Relaxed structures from a DFT study of O2 adsorbed on bare α-quartz SiO2(0001), closed by siloxane bridges

They can include metastable forms and reference structures, such as a clean host or a free molecule. Learned potentials proposed many of the starting structures, and made any amorphous part.

A slab (H14O79Si35, net moment 2 μB), relaxed in r2SCAN+rVV10 with the first 56 atoms held:
128
Lattice="12.8783 0 0 -6.4392 11.153 0 0 0 25" pbc="T T F"
O 4.898 0.035 5
H 0.004 0.703 5.009
O 0.299 1.628 5
H 8.283 2.296 5.009
O 8.578 3.221 5
H 3.683 3.89 5.009
O 3.978 4.815 5
H -0.916 5.483 5.009
O -0.621 6.408 5
H 7.363 7.076 5.009
O 7.658 8.001 5
H 2.764 8.669 5.009
O 3.058 9.595 5
H -1.836 10.263 5.009
H 6.634 0.006 5.192
H 2.035 1.599 5.192
H 10.314 3.192 5.192
H 5.714 4.786 5.192
H 1.115 6.379 5.192
H -3.485 7.972 5.192
H 4.794 9.565 5.192
O 7.541 0.274 5.441
O 2.942 1.867 5.441
O -1.658 3.46 5.441
O 6.621 5.053 5.441
O 2.022 6.647 5.441
O -2.578 8.24 5.441
O 5.701 9.833 5.441
Si 4.106 0.968 6.098
Si -0.493 2.562 6.098
Si 7.786 4.155 6.098
Si 3.187 5.748 6.098
Si -1.413 7.341 6.098
Si 6.866 8.935 6.098
Si 2.267 10.528 6.098
O 9.677 0.513 6.697
O 5.077 2.107 6.697
O 0.478 3.7 6.697
O 8.757 5.293 6.697
O 4.157 6.887 6.697
O -0.442 8.48 6.697
O -5.042 10.073 6.697
O -0.869 1.538 7.291
O 7.41 3.131 7.291
O 2.81 4.724 7.291
O -1.789 6.317 7.291
O 6.49 7.911 7.291
O 1.891 9.504 7.291
O -2.709 11.097 7.291
Si 10.744 0.739 7.89
Si 6.144 2.333 7.89
Si 1.545 3.926 7.89
Si -3.054 5.519 7.89
Si 5.224 7.113 7.89
Si 0.625 8.706 7.89
Si -3.974 10.299 7.89
O 6.543 0.88 8.457
O 1.945 2.473 8.457
O 10.223 4.066 8.456
O 5.624 5.66 8.456
O 1.026 7.253 8.456
O -3.575 8.846 8.456
O 4.705 10.44 8.457
O 10.152 1.573 9.133
O 5.554 3.168 9.134
O 0.955 4.761 9.134
O -3.644 6.354 9.134
O 4.634 7.948 9.134
O 0.035 9.541 9.134
O -4.564 11.134 9.134
Si 1.862 1.481 9.718
Si 10.139 3.074 9.717
Si 5.541 4.668 9.718
Si 0.942 6.262 9.718
Si -3.657 7.854 9.718
Si 4.622 9.448 9.719
Si 0.022 11.041 9.718
O 7.704 0.243 10.689
O 0.55 1.586 10.668
O 3.105 1.837 10.689
O 8.827 3.18 10.667
O -1.495 3.429 10.687
O 4.229 4.773 10.668
O 6.785 5.024 10.689
O -0.371 6.369 10.666
O 2.185 6.617 10.689
O 7.908 7.96 10.668
O -2.414 8.21 10.689
O 3.309 9.553 10.668
O 5.865 9.803 10.689
O -1.291 11.146 10.668
Si 7.83 0.319 12.304
Si 0.506 1.433 12.292
Si 3.231 1.912 12.304
Si 8.786 3.027 12.292
Si -1.369 3.504 12.302
Si 4.187 4.62 12.293
Si 6.911 5.099 12.304
Si -0.414 6.214 12.29
Si 2.311 6.692 12.304
Si 7.866 7.806 12.293
Si -2.288 8.285 12.304
Si 3.266 9.4 12.293
Si 5.991 9.878 12.304
Si -1.333 10.993 12.293
O 8.862 1.476 12.707
O 4.262 3.069 12.709
O -0.337 4.662 12.702
O 7.942 6.255 12.707
O 3.342 7.849 12.708
O -1.257 9.442 12.708
O -5.856 11.034 12.708
O 3.759 0.496 12.854
O 6.376 0.599 12.934
O -0.842 2.087 12.851
O 1.777 2.192 12.934
O 7.439 3.682 12.854
O 10.056 3.785 12.933
O 2.84 5.276 12.853
O 5.457 5.378 12.934
O -1.76 6.868 12.853
O 0.857 6.97 12.934
O 6.519 8.462 12.854
O -3.742 8.565 12.934
O 1.919 10.056 12.854
O 4.537 10.158 12.934
O 1.292 4.26 15.412
O 0.372 3.488 15.52

A slab (H14O79Si35, net moment 2 μB), relaxed in r2SCAN+rVV10 with the first 56 atoms held:
128
Lattice="12.8783 0 0 -6.4392 11.153 0 0 0 25" pbc="T T F"
O 4.898 0.035 5
H 0.004 0.703 5.009
O 0.299 1.628 5
H 8.283 2.296 5.009
O 8.578 3.221 5
H 3.683 3.89 5.009
O 3.978 4.815 5
H -0.916 5.483 5.009
O -0.621 6.408 5
H 7.363 7.076 5.009
O 7.658 8.001 5
H 2.764 8.669 5.009
O 3.058 9.595 5
H -1.836 10.263 5.009
H 6.634 0.006 5.192
H 2.035 1.599 5.192
H 10.314 3.192 5.192
H 5.714 4.786 5.192
H 1.115 6.379 5.192
H -3.485 7.972 5.192
H 4.794 9.565 5.192
O 7.541 0.274 5.441
O 2.942 1.867 5.441
O -1.658 3.46 5.441
O 6.621 5.053 5.441
O 2.022 6.647 5.441
O -2.578 8.24 5.441
O 5.701 9.833 5.441
Si 4.106 0.968 6.098
Si -0.493 2.562 6.098
Si 7.786 4.155 6.098
Si 3.187 5.748 6.098
Si -1.413 7.341 6.098
Si 6.866 8.935 6.098
Si 2.267 10.528 6.098
O 9.677 0.513 6.697
O 5.077 2.107 6.697
O 0.478 3.7 6.697
O 8.757 5.293 6.697
O 4.157 6.887 6.697
O -0.442 8.48 6.697
O -5.042 10.073 6.697
O -0.869 1.538 7.291
O 7.41 3.131 7.291
O 2.81 4.724 7.291
O -1.789 6.317 7.291
O 6.49 7.911 7.291
O 1.891 9.504 7.291
O -2.709 11.097 7.291
Si 10.744 0.739 7.89
Si 6.144 2.333 7.89
Si 1.545 3.926 7.89
Si -3.054 5.519 7.89
Si 5.224 7.113 7.89
Si 0.625 8.706 7.89
Si -3.974 10.299 7.89
O 6.543 0.88 8.457
O 1.945 2.474 8.457
O 10.224 4.066 8.457
O 5.624 5.661 8.457
O 1.024 7.253 8.456
O -3.574 8.847 8.457
O 4.705 10.44 8.457
O 10.153 1.574 9.133
O 5.554 3.168 9.134
O 0.955 4.761 9.134
O -3.644 6.354 9.134
O 4.634 7.948 9.134
O 0.035 9.541 9.134
O -4.565 11.134 9.134
Si 1.862 1.481 9.718
Si 10.14 3.074 9.718
Si 5.542 4.668 9.718
Si 0.942 6.261 9.718
Si -3.657 7.854 9.719
Si 4.622 9.448 9.719
Si 0.022 11.041 9.719
O 7.705 0.243 10.689
O 0.549 1.586 10.667
O 3.105 1.836 10.689
O 8.828 3.18 10.668
O -1.494 3.428 10.689
O 4.229 4.774 10.668
O 6.785 5.024 10.689
O -0.37 6.367 10.668
O 2.185 6.618 10.688
O 7.909 7.959 10.668
O -2.414 8.21 10.689
O 3.309 9.554 10.668
O 5.865 9.802 10.689
O -1.29 11.146 10.668
Si 7.831 0.319 12.304
Si 0.506 1.433 12.292
Si 3.232 1.911 12.304
Si 8.786 3.027 12.293
Si -1.368 3.505 12.304
Si 4.187 4.62 12.293
Si 6.911 5.098 12.305
Si -0.413 6.213 12.293
Si 2.312 6.693 12.303
Si 7.866 7.806 12.293
Si -2.287 8.285 12.305
Si 3.267 9.401 12.293
Si 5.991 9.878 12.304
Si -1.333 10.993 12.294
O 8.862 1.475 12.708
O 4.263 3.068 12.707
O -0.336 4.662 12.705
O 7.942 6.255 12.708
O 3.343 7.849 12.707
O -1.256 9.442 12.708
O -5.856 11.035 12.707
O 3.76 0.495 12.855
O 6.377 0.598 12.934
O -0.839 2.089 12.856
O 1.777 2.191 12.932
O 7.439 3.682 12.855
O 10.057 3.785 12.934
O 2.84 5.276 12.851
O 5.457 5.378 12.935
O -1.759 6.869 12.855
O 0.858 6.971 12.935
O 6.52 8.462 12.855
O -3.741 8.564 12.934
O 1.92 10.056 12.855
O 4.538 10.158 12.934
O 1.333 4.145 15.39
O 2.464 3.757 15.54

A slab (H14O79Si35, net moment 2 μB), relaxed in r2SCAN+rVV10 with the first 56 atoms held:
128
Lattice="12.8783 0 0 -6.4392 11.153 0 0 0 25" pbc="T T F"
O 4.9 0.04 5
H 0 0.7 5.01
O 0.3 1.63 5
H 8.28 2.3 5.01
O 8.58 3.22 5
H 3.68 3.89 5.01
O 3.98 4.82 5
H -0.92 5.48 5.01
O -0.62 6.41 5
H 7.36 7.08 5.01
O 7.66 8 5
H 2.76 8.67 5.01
O 3.06 9.6 5
H -1.84 10.26 5.01
H 6.63 0.01 5.19
H 2.04 1.6 5.19
H 10.31 3.19 5.19
H 5.71 4.79 5.19
H 1.12 6.38 5.19
H -3.48 7.97 5.19
H 4.79 9.56 5.19
O 7.54 0.27 5.44
O 2.94 1.87 5.44
O -1.66 3.46 5.44
O 6.62 5.05 5.44
O 2.02 6.65 5.44
O -2.58 8.24 5.44
O 5.7 9.83 5.44
Si 4.11 0.97 6.1
Si -0.49 2.56 6.1
Si 7.79 4.16 6.1
Si 3.19 5.75 6.1
Si -1.41 7.34 6.1
Si 6.87 8.94 6.1
Si 2.27 10.53 6.1
O 9.68 0.51 6.7
O 5.08 2.11 6.7
O 0.48 3.7 6.7
O 8.76 5.29 6.7
O 4.16 6.89 6.7
O -0.44 8.48 6.7
O -5.04 10.07 6.7
O -0.87 1.54 7.29
O 7.41 3.13 7.29
O 2.81 4.72 7.29
O -1.79 6.32 7.29
O 6.49 7.91 7.29
O 1.89 9.5 7.29
O -2.71 11.1 7.29
Si 10.74 0.74 7.89
Si 6.14 2.33 7.89
Si 1.54 3.93 7.89
Si -3.05 5.52 7.89
Si 5.22 7.11 7.89
Si 0.62 8.71 7.89
Si -3.97 10.3 7.89
O 6.54 0.878 8.457
O 1.94 2.478 8.461
O 10.231 4.07 8.459
O 5.617 5.657 8.456
O 1.021 7.258 8.461
O -3.566 8.849 8.457
O 4.703 10.442 8.459
O 10.151 1.577 9.133
O 5.551 3.164 9.135
O 0.951 4.766 9.133
O -3.642 6.356 9.133
O 4.633 7.947 9.135
O 0.03 9.543 9.134
O -4.563 11.136 9.132
Si 1.86 1.482 9.72
Si 10.143 3.076 9.719
Si 5.537 4.665 9.718
Si 0.94 6.265 9.721
Si -3.654 7.856 9.718
Si 4.621 9.447 9.719
Si 0.019 11.042 9.721
O 7.703 0.244 10.69
O 0.548 1.583 10.67
O 3.104 1.836 10.691
O 8.83 3.183 10.668
O -1.493 3.428 10.692
O 4.226 4.771 10.669
O 6.781 5.022 10.686
O -0.372 6.367 10.672
O 2.184 6.617 10.691
O 7.91 7.964 10.665
O -2.413 8.21 10.692
O 3.309 9.553 10.669
O 5.864 9.803 10.69
O -1.292 11.147 10.672
Si 7.83 0.319 12.305
Si 0.506 1.432 12.295
Si 3.23 1.912 12.306
Si 8.785 3.027 12.292
Si -1.368 3.504 12.307
Si 4.185 4.62 12.294
Si 6.909 5.097 12.301
Si -0.413 6.213 12.297
Si 2.311 6.692 12.306
Si 7.866 7.807 12.289
Si -2.288 8.285 12.307
Si 3.266 9.4 12.294
Si 5.99 9.877 12.305
Si -1.334 10.994 12.297
O 8.862 1.476 12.707
O 4.261 3.069 12.71
O -0.338 4.662 12.712
O 7.943 6.254 12.699
O 3.342 7.849 12.71
O -1.258 9.442 12.712
O -5.857 11.033 12.71
O 3.759 0.496 12.858
O 6.377 0.599 12.937
O -0.841 2.088 12.857
O 1.776 2.191 12.936
O 7.437 3.68 12.851
O 10.056 3.785 12.935
O 2.839 5.276 12.857
O 5.457 5.379 12.933
O -1.76 6.869 12.857
O 0.857 6.971 12.938
O 6.518 8.46 12.853
O -3.743 8.563 12.935
O 1.919 10.056 12.855
O 4.537 10.157 12.935
O -3.293 5.839 15.41
O 8.663 5.07 15.509
